Relaxed point defects in Mn2GaSbO6 (R3)

Each is one defect in a periodic cell, named by the atoms that it adds and removes. Nearby atoms may have rearranged, and its site needn't be the most stable one. Unless it was free, the lattice is the bulk crystal's, which may come from another functional.

One Mn vacancy (Ga8Mn15O48Sb8, net moment 3 μB), relaxed in r2SCAN+U:
79
Lattice="5.2069 9.0187 0 0 -18.0374 0 0 6.0125 -9.6475" pbc="T T T"
Mn 2.559 -4.543 -9.378
Mn 2.77 4.441 -9.375
Mn 5.19 0.149 -9.312
Mn 0.004 -0.006 -9.236
O 3.403 -2.995 -8.356
O 0.844 4.386 -8.352
O 3.452 6.005 -8.367
O 1.012 -10.666 -8.341
O 0.975 -7.417 -8.271
O 3.684 -6.129 -8.342
O 0.902 -4.575 -8.303
O 1.008 -1.649 -8.317
O 3.291 -0.156 -8.34
O 0.922 1.652 -8.298
O 3.606 2.907 -8.287
O 3.308 8.843 -8.324
Ga 0.007 -12.09 -7.483
Ga 2.654 -7.558 -7.404
Ga 0.024 -3.071 -7.435
Ga 2.646 1.473 -7.407
Sb 0.062 -6.059 -7.19
Sb 2.588 -1.55 -7.073
Sb 0.05 2.974 -7.072
Sb 2.569 7.453 -7.075
O 4.321 -1.764 -6.163
O 4.596 4.537 -6.158
O 4.303 7.24 -6.152
O 1.956 -9.01 -6.062
O 1.727 -6.248 -6.091
O 4.555 -4.458 -6.143
O 1.935 0.036 -6.09
O 4.212 1.607 -6.139
O 1.575 6.085 -6.087
O 4.204 10.608 -6.118
O 1.58 -2.883 -6.044
O 1.72 2.775 -6.048
Mn 2.61 -4.548 -5.279
Mn 5.201 -0.011 -5.287
Mn 2.669 4.48 -5.269
Mn 5.206 8.977 -5.271
Mn 2.567 -7.498 -4.406
Mn 5.185 -3.003 -4.409
Mn 2.588 1.553 -4.397
Mn 5.195 6.006 -4.423
O 3.45 -5.763 -3.557
O 1.025 -13.582 -3.473
O 0.817 -10.302 -3.479
O 3.602 -9.13 -3.48
O 0.666 -7.563 -3.47
O 3.27 -3.027 -3.46
O 0.824 -1.311 -3.454
O 3.615 -0.063 -3.526
O 0.651 1.44 -3.494
O 3.471 3.27 -3.485
O 3.283 5.972 -3.483
O 1.021 -4.534 -3.424
Ga 2.539 -10.494 -2.621
Ga 5.173 -5.962 -2.616
Ga 2.583 -1.428 -2.623
Ga 5.193 3.061 -2.589
Sb 2.638 -4.458 -2.198
Sb 5.162 0.038 -2.208
Sb 2.573 4.582 -2.186
Sb 5.159 9.055 -2.215
O 1.683 -9.158 -1.276
O 4.492 -7.421 -1.263
O 1.55 -5.829 -1.255
O 4.299 -4.778 -1.295
O 1.659 -0.161 -1.277
O 4.497 1.633 -1.253
O 1.572 3.16 -1.272
O 2.011 -11.815 -1.196
O 4.04 -1.255 -1.236
O 4.296 4.346 -1.246
O 4.122 7.696 -1.155
O 1.982 -2.847 -1.126
Mn 2.582 -7.452 -0.457
Mn 2.557 1.53 -0.454
Mn 5.205 6.031 -0.422
